Relaxed structures from a DFT study of Ru on Si's site in SiC (P63mc)

They can include metastable forms and reference structures, such as a clean host or a free molecule. Learned potentials proposed many of the starting structures, and made any amorphous part.

A periodic cell (C200RuSi199, charge +1, net moment 1 μB), relaxed in HSE06:
400
Lattice="15.3638 0 0 -7.6819 13.3055 0 0 0 20.1123" pbc="T T T"
C 9.217 0.003 1.885
C 12.291 0.003 1.885
C 1.532 2.647 1.883
C 4.612 2.647 1.883
C -1.538 2.661 1.885
C 7.682 2.661 1.885
C 10.754 2.662 1.885
C 3.072 5.242 1.876
C -0.006 5.321 1.885
C 6.15 5.321 1.885
C 9.219 5.323 1.884
C 12.289 5.323 1.884
C -4.609 7.986 1.882
C -1.541 7.987 1.881
C 1.486 8.028 1.851
C 4.659 8.029 1.852
C 7.686 7.987 1.881
C -6.145 10.644 1.884
C -3.074 10.644 1.884
C -0.008 10.654 1.882
C 3.072 10.654 1.887
C 6.153 10.654 1.882
C -7.681 13.304 1.883
C -4.61 13.303 1.884
C -1.538 13.304 1.883
Si -0.008 1.767 2.517
Si 3.072 1.766 2.517
Si 6.152 1.767 2.517
Si 9.22 1.776 2.515
Si 12.289 1.776 2.515
Si -1.547 4.431 2.516
Si 1.501 4.406 2.527
Si 4.644 4.406 2.527
Si 7.691 4.431 2.516
Si 10.754 4.435 2.515
Si -3.079 7.094 2.515
Si -0.03 7.083 2.524
Ru 3.073 7.089 2.497
Si 6.175 7.083 2.524
Si 9.224 7.094 2.515
Si -4.609 9.759 2.514
Si -1.541 9.762 2.516
Si 1.53 9.799 2.531
Si 4.615 9.8 2.531
Si 7.686 9.762 2.516
Si -6.145 12.417 2.515
Si -3.074 12.417 2.515
Si -0.002 12.427 2.516
Si 3.072 12.431 2.517
Si 6.146 12.427 2.516
C -0.003 1.771 4.407
C 3.072 1.772 4.407
C 6.148 1.771 4.407
C 9.219 1.774 4.406
C 12.29 1.774 4.406
C -1.538 4.434 4.406
C 1.53 4.427 4.41
C 4.615 4.427 4.41
C 7.683 4.434 4.406
C 10.754 4.435 4.406
C -3.075 7.096 4.405
C -0.007 7.095 4.407
C 6.152 7.095 4.407
C 9.22 7.096 4.405
C -4.61 9.757 4.406
C -1.537 9.758 4.407
C 1.534 9.76 4.413
C 4.611 9.76 4.413
C 7.682 9.758 4.407
C -6.146 12.418 4.406
C -3.073 12.418 4.406
C 0 12.419 4.407
C 3.072 12.419 4.407
C 6.145 12.419 4.407
C 3.072 7.094 4.466
Si 9.218 0.002 5.031
Si 12.291 0.002 5.031
Si 1.533 2.649 5.034
Si 4.612 2.649 5.033
Si 7.684 2.659 5.031
Si 10.754 2.661 5.03
Si 13.825 2.659 5.031
Si -0.007 5.318 5.036
Si 3.073 5.284 5.043
Si 6.152 5.318 5.036
Si 9.22 5.322 5.03
Si 12.289 5.322 5.03
Si -4.609 7.985 5.029
Si -1.546 7.986 5.032
Si 1.507 7.992 5.043
Si 4.638 7.992 5.043
Si 7.691 7.986 5.032
Si -6.144 10.645 5.03
Si -3.075 10.645 5.03
Si -0.006 10.65 5.034
Si 3.072 10.65 5.038
Si 6.151 10.65 5.034
Si -7.682 13.304 5.031
Si -4.61 13.302 5.03
Si -1.537 13.304 5.031
C 0 0 6.915
C 3.072 -0.001 6.914
C 6.145 0 6.915
C 9.218 0 6.915
C 12.291 0 6.915
C -1.537 2.661 6.914
C 1.536 2.659 6.916
C 4.609 2.659 6.916
C 7.682 2.661 6.914
C 10.754 2.661 6.914
C -3.073 5.322 6.914
C -0.001 5.322 6.916
C 3.072 5.321 6.918
C 6.146 5.322 6.916
C 9.218 5.322 6.914
C -4.61 7.983 6.914
C -1.538 7.984 6.915
C 1.533 7.985 6.92
C 4.612 7.985 6.92
C 7.683 7.983 6.915
C -6.146 10.644 6.914
C -3.073 10.644 6.914
C -0.002 10.646 6.916
C 3.072 10.645 6.917
C 6.146 10.646 6.916
Si 1.536 0.884 7.546
Si 4.609 0.884 7.546
Si 7.682 0.887 7.545
Si 10.754 0.888 7.545
Si 13.827 0.887 7.545
Si -0.002 3.546 7.546
Si 3.072 3.541 7.548
Si 6.147 3.546 7.546
Si 9.219 3.548 7.545
Si 12.29 3.548 7.545
Si -1.539 6.209 7.546
Si 1.533 6.208 7.547
Si 4.612 6.208 7.547
Si 7.684 6.209 7.546
Si 10.754 6.209 7.544
Si -3.075 8.871 7.545
Si -0.006 8.874 7.549
Si 3.072 8.873 7.547
Si 6.151 8.874 7.549
Si 9.22 8.871 7.545
Si -4.61 11.531 7.545
Si -1.539 11.532 7.546
Si 1.535 11.534 7.547
Si 4.61 11.534 7.547
Si 7.683 11.532 7.546
C 1.536 0.887 9.435
C 4.609 0.887 9.435
C 7.681 0.887 9.435
C 10.754 0.887 9.435
C 13.827 0.887 9.435
C 0 3.548 9.435
C 3.072 3.548 9.436
C 6.145 3.548 9.435
C 9.218 3.548 9.435
C 12.291 3.548 9.435
C -1.537 6.209 9.435
C 1.536 6.209 9.435
C 4.609 6.209 9.435
C 7.682 6.209 9.435
C 10.754 6.209 9.434
C -3.073 8.871 9.435
C -0.001 8.871 9.437
C 3.072 8.87 9.435
C 6.146 8.871 9.437
C 9.218 8.871 9.435
C -4.61 11.531 9.435
C -1.537 11.532 9.435
C 1.536 11.532 9.436
C 4.609 11.532 9.436
C 7.682 11.532 9.435
Si 0 0 10.057
Si 3.072 0 10.057
Si 6.145 0 10.057
Si 9.218 0.001 10.057
Si 12.291 0.001 10.057
Si -1.537 2.661 10.057
Si 1.535 2.66 10.057
Si 4.61 2.66 10.057
Si 7.682 2.661 10.057
Si 10.754 2.661 10.057
Si -3.074 5.322 10.056
Si -0.001 5.322 10.057
Si 3.072 5.322 10.057
Si 6.146 5.322 10.057
Si 9.219 5.322 10.056
Si -4.61 7.983 10.056
Si -1.538 7.983 10.057
Si 1.535 7.984 10.057
Si 4.609 7.984 10.057
Si 7.683 7.983 10.057
Si -6.146 10.645 10.057
Si -3.074 10.645 10.057
Si -0.001 10.646 10.058
Si 3.072 10.646 10.057
Si 6.146 10.646 10.058
C 0 0 11.942
C 3.072 0 11.942
C 6.145 0 11.942
C 9.218 0.001 11.942
C 12.291 0.001 11.942
C -1.537 2.661 11.942
C 1.536 2.661 11.942
C 4.609 2.661 11.942
C 7.682 2.661 11.942
C 10.754 2.661 11.942
C -3.073 5.322 11.941
C -0.001 5.322 11.941
C 3.072 5.322 11.941
C 6.145 5.322 11.941
C 9.218 5.322 11.941
C -4.61 7.984 11.941
C -1.537 7.984 11.942
C 1.536 7.984 11.941
C 4.609 7.984 11.941
C 7.682 7.984 11.942
C -6.146 10.645 11.942
C -3.073 10.645 11.942
C -0.001 10.645 11.942
C 3.072 10.645 11.942
C 6.145 10.645 11.942
Si -0.001 1.774 12.57
Si 3.072 1.774 12.57
Si 6.146 1.774 12.57
Si 9.218 1.775 12.57
Si 12.291 1.775 12.57
Si -1.537 4.435 12.569
Si 1.536 4.435 12.569
Si 4.609 4.435 12.569
Si 7.682 4.435 12.569
Si 10.754 4.435 12.57
Si -3.074 7.096 12.569
Si -0.001 7.096 12.569
Si 3.072 7.096 12.568
Si 6.146 7.096 12.569
Si 9.219 7.096 12.569
Si -4.61 9.758 12.57
Si -1.537 9.758 12.569
Si 1.536 9.758 12.569
Si 4.609 9.758 12.569
Si 7.682 9.758 12.569
Si -6.146 12.419 12.57
Si -3.073 12.419 12.57
Si 0 12.419 12.57
Si 3.072 12.42 12.569
Si 6.145 12.419 12.57
C -0.001 1.775 14.462
C 3.072 1.774 14.462
C 6.145 1.775 14.462
C 9.218 1.775 14.462
C 12.291 1.775 14.462
C -1.537 4.435 14.461
C 1.536 4.435 14.461
C 4.609 4.435 14.461
C 7.682 4.435 14.461
C 10.754 4.435 14.462
C -3.074 7.096 14.461
C -0.001 7.096 14.461
C 3.072 7.096 14.461
C 6.146 7.096 14.461
C 9.218 7.096 14.461
C -4.61 9.758 14.462
C -1.537 9.758 14.461
C 1.536 9.758 14.461
C 4.609 9.758 14.461
C 7.682 9.758 14.461
C -6.146 12.419 14.462
C -3.073 12.419 14.462
C 0 12.42 14.461
C 3.072 12.42 14.461
C 6.145 12.42 14.461
Si 0 0 15.081
Si 3.072 0 15.081
Si 6.145 0 15.081
Si 9.218 0.001 15.081
Si 12.291 0.001 15.081
Si -1.537 2.661 15.081
Si 1.536 2.661 15.08
Si 4.609 2.661 15.08
Si 7.682 2.661 15.081
Si 10.754 2.662 15.082
Si -3.074 5.322 15.081
Si -0.002 5.322 15.079
Si 3.072 5.322 15.077
Si 6.147 5.322 15.079
Si 9.218 5.322 15.081
Si -4.61 7.984 15.081
Si -1.538 7.983 15.079
Si 1.535 7.984 15.077
Si 4.61 7.984 15.077
Si 7.683 7.983 15.079
Si -6.146 10.645 15.081
Si -3.073 10.645 15.081
Si -0.001 10.646 15.079
Si 3.072 10.647 15.078
Si 6.146 10.646 15.079
C 0 0.001 16.968
C 3.072 0 16.968
C 6.145 0.001 16.968
C 9.218 0.001 16.969
C 12.291 0.001 16.969
C -1.537 2.661 16.969
C 1.535 2.661 16.969
C 4.61 2.661 16.969
C 7.682 2.661 16.969
C 10.754 2.662 16.969
C -3.073 5.322 16.969
C -0.002 5.321 16.967
C 3.072 5.321 16.967
C 6.147 5.321 16.967
C 9.218 5.322 16.969
C -4.61 7.983 16.968
C -1.539 7.983 16.966
C 1.535 7.984 16.966
C 4.61 7.984 16.966
C 7.683 7.983 16.966
C -6.146 10.645 16.968
C -3.073 10.645 16.968
C -0.001 10.647 16.966
C 3.072 10.647 16.966
C 6.145 10.647 16.966
Si 1.536 0.886 17.595
Si 4.609 0.886 17.595
Si 7.682 0.887 17.596
Si 10.754 0.888 17.596
Si 13.827 0.887 17.596
Si -0.002 3.547 17.595
Si 3.072 3.545 17.588
Si 6.146 3.547 17.595
Si 9.218 3.548 17.596
Si 12.29 3.548 17.596
Si -1.538 6.209 17.594
Si 1.533 6.207 17.584
Si 4.612 6.207 17.584
Si 7.683 6.209 17.594
Si 10.754 6.21 17.595
Si -3.074 8.871 17.594
Si -0.005 8.874 17.584
Si 3.072 8.875 17.583
Si 6.15 8.874 17.584
Si 9.219 8.871 17.594
Si -4.61 11.532 17.595
Si -1.538 11.533 17.594
Si 1.536 11.534 17.594
Si 4.609 11.534 17.594
Si 7.683 11.533 17.594
C 1.536 0.886 19.488
C 4.608 0.886 19.488
C 7.681 0.887 19.489
C 10.754 0.888 19.49
C 13.827 0.887 19.489
C 0 3.548 19.49
C 3.072 3.541 19.488
C 6.145 3.548 19.49
C 9.218 3.549 19.49
C 12.291 3.549 19.49
C -1.536 6.21 19.489
C 1.534 6.207 19.483
C 4.611 6.207 19.484
C 7.681 6.21 19.489
C 10.754 6.21 19.489
C -3.074 8.871 19.488
C -0.008 8.877 19.479
C 3.072 8.874 19.479
C 6.153 8.877 19.479
C 9.219 8.871 19.488
C -4.61 11.531 19.489
C -1.538 11.532 19.488
C 1.536 11.532 19.489
C 4.609 11.532 19.489
C 7.683 11.532 19.488
Si -0.001 0 20.108
Si 6.145 0 20.108
Si 9.218 0.003 20.11
Si 12.291 0.003 20.11
Si 1.532 2.656 20.107
Si 4.613 2.656 20.107
Si 7.684 2.66 20.11
Si 10.754 2.662 20.11
Si 13.825 2.66 20.11
Si -0.005 5.32 20.107
Si 3.072 5.318 20.071
Si 6.15 5.32 20.106
Si 9.22 5.322 20.109
Si 12.289 5.322 20.109
Si -4.61 7.984 20.108
Si -1.541 7.984 20.104
Si 1.529 7.988 20.061
Si 4.616 7.988 20.062
Si 7.686 7.984 20.104
Si -6.145 10.645 20.109
Si -3.074 10.645 20.109
Si -0.002 10.65 20.105
Si 3.072 10.65 20.107
Si 6.147 10.65 20.106
Si -4.61 13.304 20.109

A periodic cell (C200RuSi199), relaxed in HSE06:
400
Lattice="15.3638 0 0 -7.6819 13.3055 0 0 0 20.1123" pbc="T T T"
Si 6.146 5.323 -0.001
Si 9.218 5.323 -0.001
Si -4.61 7.984 -0.001
Si 4.609 7.984 -0.001
Si 7.682 7.984 -0.001
Si -6.146 10.644 -0.001
Si 6.145 10.644 -0.001
C 6.146 0 1.883
C 9.218 0 1.883
C 1.537 2.661 1.882
C 4.611 2.662 1.881
C 7.682 2.662 1.884
C 10.752 2.662 1.881
C 13.826 2.661 1.882
C -3.074 5.323 1.883
C 0 5.324 1.882
C 3.074 5.323 1.883
C 6.146 5.323 1.885
C 9.218 5.323 1.885
C -4.61 7.984 1.885
C -1.539 7.985 1.881
C 1.538 7.985 1.881
C 4.609 7.984 1.885
C 7.682 7.984 1.885
C -6.146 10.644 1.885
C -3.073 10.644 1.884
C 0 10.645 1.883
C 3.073 10.644 1.884
C 6.145 10.644 1.885
C -7.682 13.304 1.883
C -4.609 13.303 1.881
C 4.609 13.303 1.881
Si 0 1.772 2.508
Si 3.077 1.772 2.504
Si 6.146 1.774 2.512
Si 9.217 1.774 2.512
Si 12.286 1.772 2.504
Si -1.538 4.436 2.508
Si 1.538 4.436 2.508
Si 4.609 4.435 2.513
Si 7.682 4.435 2.513
Si 10.754 4.435 2.513
Si -3.073 7.097 2.513
Si 0 7.102 2.504
Si 3.073 7.097 2.513
Si 6.145 7.097 2.514
Si 9.218 7.097 2.514
Si -4.609 9.758 2.513
Si -1.537 9.759 2.512
Si 1.536 9.759 2.512
Si 4.609 9.758 2.513
Si 7.682 9.757 2.514
Si -6.146 12.418 2.513
Si -3.072 12.418 2.512
Si 0 12.419 2.512
Si 3.072 12.418 2.512
Si 6.145 12.418 2.513
C 0 1.773 4.399
C 3.083 1.768 4.392
C 6.147 1.773 4.403
C 9.216 1.773 4.403
C 12.28 1.768 4.392
C -1.538 4.436 4.399
C 1.538 4.436 4.399
C 4.609 4.435 4.406
C 7.682 4.435 4.406
C 10.755 4.435 4.406
C -3.073 7.096 4.406
C 0 7.109 4.392
C 3.072 7.096 4.406
C 6.145 7.096 4.406
C 9.218 7.096 4.406
C -4.609 9.758 4.406
C -1.537 9.76 4.403
C 1.536 9.76 4.403
C 4.609 9.758 4.406
C 7.682 9.758 4.406
C -6.146 12.419 4.406
C -3.071 12.417 4.403
C 0 12.419 4.404
C 3.071 12.417 4.403
C 6.145 12.419 4.406
Si 0 0.001 5.028
Si 6.146 0 5.025
Si 9.217 0 5.025
Si 1.546 2.656 5.001
Si 4.613 2.66 5.024
Si 7.682 2.661 5.026
Si 10.751 2.66 5.024
Si 13.818 2.656 5.001
Si -3.073 5.322 5.028
Si 0 5.334 5.001
Si 3.072 5.322 5.028
Si 6.146 5.322 5.027
Si 9.218 5.322 5.027
Si -4.61 7.984 5.027
Si -1.538 7.987 5.024
Si 1.537 7.987 5.024
Si 4.609 7.984 5.027
Si 7.682 7.984 5.027
Si -6.146 10.644 5.027
Si -3.073 10.645 5.026
Si 0 10.645 5.025
Si 3.072 10.645 5.026
Si 6.145 10.644 5.027
Si -4.607 13.303 5.024
Si 4.606 13.303 5.024
C 6.147 -0.001 6.912
C 9.216 -0.001 6.912
C 1.612 2.618 6.881
C 13.752 2.618 6.881
C 4.625 2.658 6.911
C 7.682 2.66 6.912
C 10.738 2.658 6.911
C 3.077 5.325 6.915
C 6.147 5.323 6.914
C 9.216 5.323 6.914
C 12.287 5.325 6.915
C 0 5.41 6.881
C -4.611 7.985 6.914
C -1.542 7.999 6.911
C 1.542 7.999 6.911
C 4.61 7.985 6.914
C 7.682 7.984 6.914
C -6.146 10.643 6.914
C -3.072 10.645 6.912
C 0 10.647 6.912
C 3.071 10.645 6.912
C 6.145 10.643 6.914
C -4.599 13.293 6.911
C 4.598 13.293 6.911
C 7.682 13.301 6.915
Si 1.546 0.864 7.548
Si 4.613 0.885 7.542
Si 7.682 0.887 7.541
Si 10.75 0.885 7.542
Si 13.818 0.864 7.548
Ru 0 3.549 7.535
Si 6.152 3.549 7.543
Si 9.212 3.549 7.543
Si 3.097 3.552 7.548
Si 12.266 3.552 7.548
Si -1.552 6.229 7.548
Si 1.552 6.229 7.548
Si 4.613 6.212 7.543
Si 7.682 6.21 7.543
Si 10.751 6.212 7.543
Si -3.077 8.876 7.543
Si 0 8.875 7.542
Si 3.076 8.876 7.543
Si 6.146 8.87 7.543
Si 9.217 8.87 7.543
Si -4.607 11.526 7.543
Si -1.536 11.532 7.541
Si 1.536 11.532 7.541
Si 4.606 11.526 7.543
Si 7.682 11.527 7.543
C 1.539 0.884 9.438
C 4.61 0.887 9.434
C 7.682 0.887 9.434
C 10.753 0.887 9.434
C 13.824 0.884 9.437
C 3.077 3.547 9.438
C 6.147 3.549 9.435
C 9.217 3.549 9.435
C 12.286 3.547 9.437
C -1.538 6.214 9.437
C 1.538 6.214 9.437
C 4.61 6.21 9.435
C 7.682 6.21 9.435
C 10.754 6.21 9.435
C -3.074 8.872 9.435
C 0 8.872 9.434
C 3.074 8.872 9.435
C 6.146 8.87 9.435
C 9.218 8.87 9.435
C -4.609 11.53 9.435
C -1.537 11.532 9.434
C 1.536 11.532 9.434
C 4.608 11.53 9.435
C 7.682 11.531 9.435
C 0 3.548 9.536
Si 0 0 10.058
Si 6.146 0 10.056
Si 9.217 0 10.056
Si 1.545 2.656 10.071
Si 4.612 2.66 10.058
Si 7.682 2.661 10.056
Si 10.752 2.66 10.058
Si 13.818 2.656 10.071
Si -3.073 5.323 10.058
Si 0 5.333 10.071
Si 3.073 5.323 10.058
Si 6.146 5.323 10.056
Si 9.218 5.323 10.056
Si -4.61 7.984 10.056
Si -1.537 7.986 10.058
Si 1.537 7.986 10.058
Si 4.609 7.984 10.056
Si 7.682 7.984 10.056
Si -6.146 10.644 10.056
Si -3.073 10.645 10.056
Si 0 10.645 10.056
Si 3.072 10.645 10.056
Si 6.145 10.644 10.056
Si -4.607 13.304 10.058
Si 4.607 13.304 10.058
C 0 0 11.943
C 3.074 -0.001 11.944
C 6.146 0 11.942
C 9.218 0 11.942
C 12.289 -0.001 11.944
C 4.611 2.66 11.944
C 7.682 2.661 11.942
C 10.753 2.66 11.944
C -3.073 5.322 11.943
C 3.073 5.322 11.943
C 6.145 5.322 11.942
C 9.218 5.322 11.942
C -4.609 7.984 11.942
C -1.537 7.985 11.944
C 1.536 7.985 11.944
C 4.609 7.984 11.942
C 7.682 7.984 11.942
C -6.146 10.645 11.942
C -3.073 10.645 11.942
C 0 10.645 11.942
C 3.072 10.645 11.942
C 6.145 10.645 11.942
C 1.543 2.657 11.957
C 13.82 2.657 11.957
C 0 5.33 11.957
Si 0 1.774 12.574
Si 3.077 1.772 12.578
Si 6.146 1.774 12.571
Si 9.217 1.774 12.571
Si 12.287 1.772 12.578
Si -1.537 4.436 12.574
Si 1.537 4.436 12.574
Si 4.609 4.435 12.571
Si 7.682 4.435 12.571
Si 10.754 4.435 12.571
Si -3.073 7.097 12.571
Si 0 7.101 12.578
Si 3.072 7.097 12.571
Si 6.145 7.097 12.571
Si 9.218 7.097 12.571
Si -4.609 9.758 12.571
Si -1.537 9.759 12.571
Si 1.536 9.759 12.571
Si 4.609 9.758 12.571
Si 7.682 9.758 12.571
Si -6.145 12.419 12.571
Si -3.072 12.418 12.571
Si 0 12.419 12.571
Si 3.072 12.418 12.571
Si 6.145 12.419 12.571
C 0 1.774 14.466
C 3.075 1.773 14.467
C 6.146 1.774 14.463
C 9.217 1.774 14.463
C 12.288 1.773 14.467
C -1.537 4.436 14.466
C 1.537 4.436 14.466
C 4.609 4.435 14.463
C 7.682 4.435 14.462
C 10.754 4.435 14.463
C -3.073 7.097 14.463
C 0 7.1 14.467
C 3.072 7.097 14.463
C 6.145 7.097 14.462
C 9.218 7.097 14.462
C -4.609 9.758 14.462
C -1.537 9.758 14.463
C 1.536 9.758 14.463
C 4.609 9.758 14.462
C 7.682 9.758 14.462
C -6.145 12.419 14.463
C -3.072 12.418 14.463
C 0 12.419 14.462
C 3.072 12.418 14.463
C 6.145 12.419 14.463
Si 0 0 15.084
Si 3.073 -0.001 15.085
Si 6.146 0 15.084
Si 9.218 0 15.084
Si 12.29 -0.001 15.085
Si -1.537 2.661 15.085
Si 1.537 2.661 15.085
Si 4.61 2.661 15.085
Si 7.682 2.661 15.084
Si 10.753 2.661 15.085
Si -3.073 5.323 15.084
Si 0 5.323 15.085
Si 3.073 5.323 15.084
Si 6.145 5.323 15.083
Si 9.218 5.323 15.083
Si -4.61 7.984 15.083
Si -1.537 7.985 15.085
Si 1.537 7.985 15.085
Si 4.609 7.984 15.083
Si 7.682 7.984 15.083
Si -6.146 10.644 15.083
Si -3.073 10.645 15.084
Si 0 10.645 15.084
Si 3.072 10.645 15.084
Si 6.145 10.644 15.083
C 0 0 16.97
C 3.073 -0.001 16.97
C 6.145 0 16.969
C 9.218 0 16.969
C 12.291 -0.001 16.97
C -1.537 2.661 16.97
C 1.536 2.661 16.97
C 4.61 2.662 16.97
C 7.682 2.662 16.969
C 10.754 2.662 16.97
C -3.074 5.323 16.97
C 0 5.323 16.97
C 3.073 5.323 16.97
C 6.146 5.323 16.969
C 9.218 5.323 16.969
C -4.61 7.984 16.969
C -1.537 7.984 16.97
C 1.537 7.984 16.97
C 4.609 7.984 16.969
C 7.682 7.984 16.97
C -6.146 10.644 16.969
C -3.073 10.645 16.969
C 0 10.645 16.969
C 3.073 10.645 16.969
C 6.145 10.644 16.969
Si 1.536 0.887 17.598
Si 4.609 0.887 17.598
Si 7.682 0.887 17.598
Si 10.754 0.887 17.598
Si 13.827 0.887 17.598
Si 0 3.548 17.598
Si 3.073 3.549 17.598
Si 6.146 3.549 17.598
Si 9.218 3.549 17.598
Si 12.29 3.549 17.598
Si -1.537 6.21 17.598
Si 1.536 6.21 17.598
Si 4.609 6.21 17.598
Si 7.682 6.21 17.598
Si 10.754 6.21 17.598
Si -3.074 8.871 17.598
Si 0 8.871 17.598
Si 3.073 8.871 17.598
Si 6.145 8.87 17.598
Si 9.218 8.87 17.598
Si -4.61 11.531 17.598
Si -1.537 11.532 17.598
Si 1.536 11.532 17.598
Si 4.609 11.531 17.598
Si 7.682 11.531 17.598
C 1.536 0.887 19.489
C 4.609 0.887 19.489
C 7.682 0.888 19.489
C 10.754 0.887 19.489
C 13.827 0.887 19.489
C 0 3.548 19.489
C 3.073 3.549 19.489
C 6.146 3.549 19.489
C 9.217 3.549 19.489
C 12.29 3.549 19.489
C -1.537 6.21 19.489
C 1.537 6.21 19.489
C 4.61 6.21 19.489
C 7.682 6.21 19.49
C 10.754 6.21 19.489
C -3.074 8.871 19.489
C 0 8.871 19.489
C 3.074 8.871 19.489
C 6.146 8.87 19.49
C 9.218 8.87 19.49
C -4.61 11.531 19.489
C -1.537 11.532 19.489
C 1.536 11.532 19.489
C 4.609 11.531 19.489
C 7.682 11.531 19.489
Si 0 -0.001 20.109
Si 3.073 -0.001 20.108
Si 6.145 0 20.11
Si 9.218 0 20.11
Si 12.291 -0.001 20.108
Si -1.537 2.661 20.108
Si 1.536 2.661 20.108
Si 4.61 2.662 20.108
Si 7.682 2.662 20.11
Si 10.753 2.662 20.108
Si -3.074 5.323 20.109
Si 0 5.323 20.108
Si 3.073 5.323 20.109
Si -1.538 7.984 20.108
Si 1.537 7.984 20.108
Si -3.073 10.644 20.11
Si 0 10.645 20.11
Si 3.073 10.644 20.11
